Relaxed structures from a DFT study of one Nb atom on free-standing pristine monolayer GaS

They can include metastable forms and reference structures, such as a clean host or a free molecule. Learned potentials proposed many of the starting structures, and made any amorphous part.

A slab (Ga32NbS32, net moment 3 μB), relaxed in r2SCAN+rVV10:
65
Lattice="14.3082 0 0 -7.1541 12.3913 0 0 0 19" pbc="T T F"
S 5.384 1.022 6.235
S 8.945 1.044 6.298
S 1.815 1.085 6.287
S 12.526 1.061 6.292
S -0.003 4.139 6.329
S 7.142 4.145 6.305
S 10.725 4.148 6.304
S 3.563 4.183 6.257
S -1.793 7.234 6.31
S 1.782 7.243 6.315
S 8.933 7.239 6.307
S 5.364 7.252 6.307
S -3.569 10.326 6.276
S -0.002 10.331 6.294
S 3.562 10.334 6.278
S 7.154 10.349 6.329
Ga -5.334 11.412 7.318
Ga 5.335 11.389 7.338
Ga 0.018 2.069 7.394
Ga 3.644 2.122 7.359
Ga 7.133 2.065 7.357
Ga 10.728 2.081 7.376
Ga -1.797 5.171 7.387
Ga 1.793 5.174 7.383
Ga 5.345 5.171 7.373
Ga 8.933 5.169 7.379
Ga -3.584 8.271 7.371
Ga -0.006 8.276 7.379
Ga 3.572 8.281 7.376
Ga 7.15 8.272 7.377
Ga -1.788 11.379 7.351
Ga 1.782 11.37 7.366
Ga 0.01 2.054 9.84
Ga 3.522 2.098 9.801
Ga 7.106 2.069 9.793
Ga 10.714 2.075 9.817
Ga -1.798 5.165 9.824
Ga 1.789 5.168 9.823
Ga 5.337 5.154 9.811
Ga 8.933 5.156 9.818
Ga 7.147 8.183 9.817
Ga -3.583 8.265 9.811
Ga -0.013 8.276 9.815
Ga 3.569 8.277 9.817
Ga -5.315 11.399 9.751
Ga -1.803 11.382 9.796
Ga 1.765 11.374 9.807
Ga 5.275 11.405 9.769
S 7.131 10.358 10.762
S 5.325 1.047 10.874
S 8.913 1.046 10.872
S 12.502 1.028 10.914
S -0.004 4.133 10.893
S 7.135 4.131 10.876
S 10.72 4.135 10.898
S 3.568 4.15 10.914
S -1.799 7.237 10.892
S 1.778 7.246 10.886
S 5.349 7.235 10.908
S 8.944 7.225 10.908
S -3.592 10.334 10.881
S -0.022 10.345 10.88
S 3.554 10.342 10.896
S 1.669 0.923 11.065
Nb -6.601 11.719 12.764

A slab (Ga32NbS32, net moment 3 μB), relaxed in r2SCAN+rVV10:
65
Lattice="14.3082 0 0 -7.1541 12.3913 0 0 0 19" pbc="T T F"
S 7.151 10.319 6.347
S 1.812 1.011 6.359
S 5.369 1.018 6.388
S 8.936 1.019 6.388
S 12.494 1.014 6.358
S -0.002 4.136 6.392
S 3.579 4.127 6.363
S 7.152 4.119 6.387
S 10.725 4.128 6.366
S -1.791 7.229 6.38
S 1.787 7.23 6.378
S 5.363 7.224 6.386
S 8.942 7.224 6.388
S -3.566 10.318 6.377
S -0.002 10.317 6.4
S 3.564 10.319 6.377
Ga 0 2.031 7.36
Ga -1.809 5.167 7.442
Ga 1.807 5.166 7.44
Ga -5.367 11.331 7.447
Ga 5.364 11.335 7.445
Ga 3.587 2.065 7.455
Ga 7.152 2.056 7.465
Ga 10.719 2.065 7.455
Ga 5.363 5.156 7.455
Ga 8.94 5.156 7.456
Ga -3.58 8.261 7.461
Ga -0.002 8.251 7.464
Ga 3.577 8.261 7.459
Ga 7.152 8.27 7.451
Ga -1.793 11.349 7.468
Ga 1.789 11.35 7.467
Ga -0.001 2.014 9.777
Ga 3.583 2.045 9.894
Ga 10.722 2.045 9.894
Ga 7.152 2.055 9.902
Ga -1.868 5.187 9.879
Ga 1.864 5.187 9.876
Ga 5.365 5.154 9.895
Ga 8.937 5.155 9.896
Ga -0.002 8.244 9.903
Ga -3.584 8.265 9.901
Ga 3.582 8.265 9.898
Ga 7.153 8.275 9.888
Ga -1.795 11.35 9.907
Ga -5.348 11.361 9.887
Ga 1.791 11.35 9.906
Ga 5.347 11.362 9.887
S -0.001 4.136 10.848
S 5.365 1.024 10.982
S 8.94 1.024 10.981
S 1.747 1.068 11.01
S 12.559 1.068 11.009
S 3.583 4.115 10.987
S 7.151 4.124 10.97
S 10.72 4.115 10.987
S -1.798 7.221 10.984
S 1.796 7.223 10.981
S 5.37 7.225 10.961
S 8.935 7.225 10.962
S -3.581 10.318 10.985
S -0.001 10.311 10.972
S 3.578 10.319 10.981
S 7.153 10.339 10.959
Nb 0 2.42 12.653

A slab (Ga32NbS32, net moment 3 μB), relaxed in r2SCAN+rVV10:
65
Lattice="14.3082 0 0 -7.1541 12.3913 0 0 0 19" pbc="T T F"
S 7.172 4.088 6.234
S 1.788 1.023 6.328
S 5.373 1.002 6.274
S 8.941 1.006 6.292
S 12.505 1.009 6.276
S 0.006 4.127 6.29
S 10.734 4.111 6.296
S 3.603 4.151 6.286
S -1.794 7.213 6.302
S 1.786 7.205 6.328
S 5.351 7.248 6.256
S 8.931 7.211 6.303
S -3.586 10.304 6.304
S -0.005 10.301 6.308
S 3.571 10.31 6.313
S 7.152 10.317 6.305
Ga -0.03 2.064 7.337
Ga 3.608 2.086 7.318
Ga 7.154 2.054 7.349
Ga 10.724 2.045 7.364
Ga -1.791 5.146 7.374
Ga 1.806 5.135 7.393
Ga 8.921 5.132 7.355
Ga 5.432 5.188 7.358
Ga -3.587 8.235 7.377
Ga -0.008 8.237 7.386
Ga 3.581 8.241 7.381
Ga 7.133 8.237 7.371
Ga -5.37 11.337 7.374
Ga -1.795 11.338 7.369
Ga 1.783 11.342 7.377
Ga 5.361 11.347 7.374
Ga 10.708 2.049 9.805
Ga -0.09 2.08 9.768
Ga 3.627 2.072 9.751
Ga 7.139 2.057 9.794
Ga -1.806 5.141 9.815
Ga 1.799 5.121 9.84
Ga 8.894 5.135 9.791
Ga 5.309 5.165 9.8
Ga -3.586 8.222 9.816
Ga -0.009 8.231 9.822
Ga 3.577 8.236 9.821
Ga 7.126 8.221 9.81
Ga -5.373 11.249 9.814
Ga -1.795 11.331 9.809
Ga 1.775 11.342 9.813
Ga 5.357 11.343 9.815
S 1.765 1.032 10.759
S 5.35 1.009 10.88
S 8.92 1.02 10.878
S 12.495 1.017 10.895
S -0.019 4.094 10.912
S 7.113 4.113 10.872
S 10.701 4.113 10.87
S -1.8 7.201 10.896
S 1.784 7.2 10.892
S 5.357 7.218 10.912
S 8.924 7.198 10.874
S -3.575 10.291 10.905
S -0.011 10.303 10.89
S 3.567 10.313 10.885
S 7.138 10.301 10.906
S 3.456 3.987 11.065
Nb 2.352 2.38 12.766

A slab (Ga32NbS32, net moment 3 μB), relaxed in r2SCAN+rVV10:
65
Lattice="14.3082 0 0 -7.1541 12.3913 0 0 0 19" pbc="T T F"
S 12.549 1.015 6.133
S -0.003 4.198 6.096
S 3.517 10.294 6.097
S 1.818 1.034 6.165
S 3.602 4.124 6.216
S 7.188 4.11 6.24
S -1.807 7.241 6.201
S 1.775 7.236 6.168
S 5.383 7.209 6.217
S -3.586 10.331 6.211
S -0.021 10.335 6.201
S 7.168 10.299 6.164
S 5.395 1.041 6.255
S 9.006 1.039 6.305
S 10.757 4.072 6.305
S 8.95 7.198 6.256
Ga 0.015 2.123 7.141
Ga 5.323 11.315 7.141
Ga 1.783 5.17 7.228
Ga 3.568 8.262 7.228
Ga 3.577 2.058 7.277
Ga 7.199 2.058 7.343
Ga 5.399 5.143 7.298
Ga 8.971 5.127 7.343
Ga -1.768 5.178 7.284
Ga -3.578 8.268 7.296
Ga -0.011 8.267 7.263
Ga 7.16 8.264 7.277
Ga 1.786 11.333 7.284
Ga -5.381 11.367 7.251
Ga -1.796 11.356 7.296
Ga 10.841 2.002 7.445
Ga -0.167 2.329 9.558
Ga 5.053 11.37 9.559
Ga 3.571 2.103 9.723
Ga 5.414 5.134 9.737
Ga -1.79 5.203 9.732
Ga 1.801 5.203 9.663
Ga 3.548 8.23 9.663
Ga 7.118 8.247 9.723
Ga -3.597 8.277 9.733
Ga -0.021 8.272 9.706
Ga 1.753 11.339 9.732
Ga -5.371 11.361 9.69
Ga -1.813 11.367 9.733
Ga 7.244 2.044 9.778
Ga 9.005 5.095 9.778
Ga 11.212 1.788 9.925
S 1.667 1.029 10.796
S 5.353 1.044 10.799
S 9.059 0.992 10.794
S 10.824 4.049 10.794
S 0.047 4.241 10.793
S 3.571 4.152 10.782
S 1.777 7.234 10.763
S 5.343 7.222 10.782
S 8.926 7.233 10.798
S -1.807 7.262 10.805
S 3.505 10.229 10.793
S -3.614 10.347 10.806
S -0.039 10.325 10.805
S 7.097 10.433 10.798
S 7.186 4.111 10.852
Nb 13.44 0.501 11.24
S 12.256 1.186 12.904

A slab (Ga32NbS32, net moment 1 μB), relaxed in r2SCAN+rVV10:
65
Lattice="14.3082 0 0 -7.1541 12.3913 0 0 0 19" pbc="T T F"
S 12.535 1.025 6.672
S 0.019 4.241 7.05
S 1.857 1.025 7.103
S 3.492 10.257 7.057
S 7.189 10.272 7.116
S 5.369 1.043 7.214
S 8.903 1.021 7.166
S 3.575 4.134 7.221
S 7.151 4.131 7.205
S 10.721 4.168 7.17
S -1.801 7.226 7.226
S 1.787 7.229 7.238
S 5.361 7.227 7.22
S 8.934 7.22 7.212
S -3.604 10.34 7.248
S -0.006 10.336 7.225
Ga -0.005 2.124 7.918
Ga 5.308 11.342 7.933
Ga 10.811 2.016 8.023
Ga 3.572 2.062 8.279
Ga 7.159 2.07 8.283
Ga -1.771 5.129 8.272
Ga 1.771 5.154 8.278
Ga 5.368 5.162 8.285
Ga 8.939 5.157 8.282
Ga -3.592 8.257 8.287
Ga -0.016 8.269 8.286
Ga 3.576 8.279 8.278
Ga 7.154 8.263 8.281
Ga -5.423 11.393 8.269
Ga -1.793 11.37 8.287
Ga 1.824 11.361 8.273
Nb 12.636 0.976 9.501
Ga 3.572 2.062 10.722
Ga 7.158 2.07 10.719
Ga -1.771 5.128 10.727
Ga 1.771 5.154 10.723
Ga 5.367 5.161 10.717
Ga 8.939 5.157 10.719
Ga -3.591 8.257 10.715
Ga -0.016 8.269 10.715
Ga 3.576 8.279 10.722
Ga 7.154 8.263 10.723
Ga -5.423 11.393 10.734
Ga -1.793 11.37 10.715
Ga 1.823 11.36 10.728
Ga 10.807 2.015 10.973
Ga -0.004 2.124 11.082
Ga 5.31 11.343 11.072
S 5.368 1.043 11.788
S 8.902 1.02 11.836
S 3.574 4.134 11.781
S 7.151 4.132 11.796
S 10.721 4.166 11.829
S -1.801 7.225 11.775
S 1.787 7.229 11.763
S 5.36 7.227 11.782
S 8.934 7.219 11.791
S -3.603 10.34 11.754
S -0.006 10.335 11.777
S 1.858 1.026 11.899
S 3.493 10.257 11.943
S 7.19 10.271 11.888
S 0.018 4.24 11.95
S 12.535 1.024 12.328

A slab (Ga32NbS32, net moment 3 μB), relaxed in r2SCAN+rVV10:
65
Lattice="14.3082 0 0 -7.1541 12.3913 0 0 0 19" pbc="T T F"
S 12.371 1.081 6.843
S 7.115 10.177 6.842
S 1.841 1.065 7.02
S 8.888 1.026 7.267
S 3.551 4.107 7.349
S 7.131 4.119 7.262
S 10.713 4.144 7.286
S -1.798 7.226 7.309
S 1.763 7.214 7.299
S 5.33 7.187 7.268
S 8.943 7.211 7.29
S -0.028 10.315 7.302
S 5.33 1.025 7.351
S -0.022 4.058 7.389
S -3.651 10.346 7.382
S 3.64 10.365 7.41
Ga 5.662 11.534 8.116
Ga -0.099 1.789 8.176
Ga 10.77 2.01 8.225
Ga 7.122 8.327 8.228
Ga -5.655 11.41 8.173
Ga 8.911 5.147 8.349
Ga 3.574 8.253 8.34
Ga 1.779 11.364 8.34
Ga 3.469 2.006 8.37
Ga 7.134 2.074 8.367
Ga -1.801 5.147 8.363
Ga 1.76 5.143 8.386
Ga 5.361 5.144 8.367
Ga -3.599 8.264 8.363
Ga -0.011 8.256 8.373
Ga -1.825 11.346 8.386
Nb 0.103 0.051 10.242
Ga 10.788 2.033 10.699
Ga 7.153 8.331 10.702
Ga 3.53 2.042 10.848
Ga 7.166 2.091 10.798
Ga -1.824 5.203 10.794
Ga 1.829 5.226 10.822
Ga 5.392 5.162 10.797
Ga 8.922 5.151 10.78
Ga -3.56 8.214 10.796
Ga 3.57 8.194 10.766
Ga 0.005 8.265 10.818
Ga 5.161 11.231 10.821
Ga -1.716 11.364 10.822
Ga 1.729 11.389 10.766
Ga 0.107 2.383 11.014
Ga -5.031 11.289 11.018
S 8.977 1.054 11.828
S 10.725 4.098 11.818
S 5.398 7.248 11.828
S 8.911 7.239 11.816
S 5.386 1.042 11.872
S 12.518 1.042 11.901
S 3.595 4.148 11.875
S 7.161 4.136 11.903
S -1.789 7.229 11.908
S 1.8 7.256 11.921
S 0.03 10.326 11.919
S 3.478 10.27 11.872
S 7.162 10.315 11.913
S 0 4.341 12.015
S -3.39 10.221 12.025
S 1.865 1.085 12.158

A slab (Ga32NbS32, net moment 3 μB), relaxed in r2SCAN+rVV10:
65
Lattice="14.3082 0 0 -7.1541 12.3913 0 0 0 19" pbc="T T F"
S 7.191 9.968 6.561
S 1.935 1.15 7.087
S 3.504 10.242 7.248
S 9.024 7.117 7.278
S 5.315 7.157 7.348
S 5.416 1.048 7.414
S 3.605 4.105 7.418
S 7.201 4.089 7.358
S 10.785 4.062 7.396
S -1.785 7.22 7.369
S 1.754 7.202 7.36
S -0.012 10.333 7.427
S 9.026 1.004 7.462
S 0.019 4.112 7.51
S -3.694 10.386 7.456
S 12.633 0.943 7.729
Ga 5.605 10.869 8.001
Ga 7.211 8.268 8.144
Ga -5.789 11.404 8.095
Ga 0.285 2.029 8.431
Ga 5.414 5.121 8.438
Ga 8.986 5.114 8.439
Ga 3.541 8.236 8.412
Ga -3.603 8.273 8.394
Ga 3.581 2.016 8.469
Ga 7.211 2.056 8.484
Ga -1.811 5.173 8.492
Ga 1.843 5.178 8.475
Ga -0.016 8.251 8.457
Ga 1.838 11.319 8.492
Ga -1.839 11.375 8.456
Ga 10.773 2.059 8.58
Nb 6.679 12.229 9.867
Ga 7.16 8.404 10.629
Ga -3.633 8.307 10.82
Ga 7.216 2.096 10.918
Ga -1.834 5.212 10.92
Ga 1.832 5.199 10.894
Ga 5.429 5.195 10.855
Ga 8.952 5.195 10.878
Ga 3.496 8.227 10.872
Ga -0.048 8.264 10.896
Ga -1.83 11.42 10.874
Ga 3.61 2.119 10.97
Ga 10.782 2.12 11
Ga 1.707 11.335 10.951
Ga 4.852 11.124 11.063
Ga -5.394 11.73 11.053
Ga 0.244 2.085 11.172
S 5.414 7.317 11.793
S 8.864 7.311 11.841
S -3.681 10.416 11.861
S 7.026 10.377 11.854
S 8.98 1.02 12.01
S 5.427 1.072 11.978
S 12.597 1.092 12.016
S 0.015 4.215 11.954
S 3.648 4.222 11.964
S 7.187 4.166 11.982
S 10.717 4.2 12.041
S 1.74 7.221 11.99
S -1.857 7.289 11.97
S -0.108 10.331 11.977
S 3.277 10.15 12.248
S 2.018 1.283 12.439

A slab (Ga32NbS32, net moment 3 μB), relaxed in r2SCAN+rVV10:
65
Lattice="14.3082 0 0 -7.1541 12.3913 0 0 0 19" pbc="T T F"
S 12.518 1.155 6.844
S 3.414 10.261 6.775
S 7.313 10.262 6.777
S 5.365 1.058 7.127
S 3.587 4.147 7.144
S 7.142 4.147 7.145
S -1.791 7.223 7.127
S 1.776 1.036 7.225
S 8.953 1.035 7.227
S -0.001 4.119 7.208
S 10.729 4.119 7.209
S 1.792 7.235 7.218
S 8.935 7.235 7.22
S -3.574 10.332 7.2
S -0.007 10.332 7.2
S 5.365 7.284 7.26
Ga 5.362 11.32 7.477
Ga -0.089 2.012 8.212
Ga 10.818 2.012 8.213
Ga 3.596 2.091 8.236
Ga 7.133 2.091 8.237
Ga 1.806 5.154 8.248
Ga 8.923 5.154 8.249
Ga -3.551 8.248 8.248
Ga -0.03 8.247 8.247
Ga 3.568 8.407 8.216
Ga 7.159 8.408 8.218
Ga -5.444 11.313 8.19
Ga 1.864 11.312 8.19
Ga -1.79 11.402 8.227
Ga -1.79 5.185 8.251
Ga 5.364 5.17 8.252
Ga 5.352 10.95 9.766
Ga -1.79 11.4 10.639
Ga -0.092 2.029 10.683
Ga 10.822 2.027 10.685
Ga 3.594 2.09 10.671
Ga 7.135 2.089 10.673
Ga -1.79 5.185 10.689
Ga 1.8 5.158 10.664
Ga 5.365 5.168 10.687
Ga 8.929 5.158 10.666
Ga -3.556 8.242 10.681
Ga -0.024 8.242 10.68
Ga 3.585 8.418 10.699
Ga 7.144 8.419 10.701
Ga -5.425 11.31 10.68
Ga 1.846 11.309 10.68
S 1.767 1.026 11.668
S 8.963 1.025 11.669
S 0.012 4.129 11.715
S 10.717 4.128 11.716
S 1.785 7.213 11.702
S 8.943 7.213 11.703
S 5.364 7.286 11.684
S -3.55 10.346 11.691
S -0.03 10.346 11.689
S 5.364 1.047 11.763
S 3.579 4.14 11.77
S 7.15 4.14 11.771
S -1.79 7.228 11.798
S 12.52 1.306 12.135
Nb 5.361 11.276 12.11
S 3.216 10.17 12.225
S 7.51 10.174 12.224

A slab (Ga32NbS32, net moment 3 μB), relaxed in r2SCAN+rVV10:
65
Lattice="14.3082 0 0 -7.1541 12.3913 0 0 0 19" pbc="T T F"
S 12.543 1.025 6.671
S 0.026 4.236 7.047
S 1.871 1.017 7.089
S 3.504 10.258 7.067
S 7.192 10.271 7.124
S 5.376 1.039 7.216
S 8.906 1.014 7.155
S 3.581 4.129 7.221
S 7.157 4.127 7.204
S 10.726 4.162 7.17
S -1.794 7.219 7.228
S 1.795 7.226 7.235
S 5.367 7.222 7.216
S 8.94 7.216 7.207
S -3.596 10.333 7.244
S 0.001 10.329 7.222
Ga 0.015 2.116 7.907
Ga 5.316 11.353 7.943
Ga 10.807 2.007 8.019
Ga 3.577 2.056 8.277
Ga 7.168 2.065 8.28
Ga -1.764 5.12 8.272
Ga 1.776 5.152 8.277
Ga 5.374 5.158 8.283
Ga 8.946 5.154 8.281
Ga -3.586 8.252 8.285
Ga -0.008 8.264 8.285
Ga 3.584 8.273 8.278
Ga 7.16 8.257 8.278
Ga -5.413 11.391 8.266
Ga -1.786 11.362 8.284
Ga 1.827 11.358 8.272
Nb 12.645 0.993 9.5
Ga 3.577 2.056 10.72
Ga 7.168 2.065 10.717
Ga -1.764 5.12 10.728
Ga 1.776 5.152 10.722
Ga 5.374 5.158 10.715
Ga 8.945 5.154 10.718
Ga -3.586 8.252 10.713
Ga -0.008 8.264 10.714
Ga 3.584 8.273 10.721
Ga 7.159 8.257 10.719
Ga -5.413 11.391 10.731
Ga -1.786 11.362 10.713
Ga 1.827 11.358 10.726
Ga 10.807 2.006 10.98
Ga 0.015 2.117 11.092
Ga 5.315 11.353 11.058
S 5.375 1.038 11.781
S 8.905 1.013 11.843
S 3.581 4.129 11.777
S 7.157 4.127 11.794
S 10.725 4.162 11.829
S -1.795 7.219 11.771
S 1.795 7.225 11.764
S 5.367 7.222 11.783
S 8.94 7.216 11.79
S -3.597 10.334 11.753
S 0 10.33 11.777
S 1.871 1.017 11.908
S 3.503 10.257 11.933
S 7.192 10.271 11.874
S 0.026 4.236 11.953
S 12.543 1.025 12.329
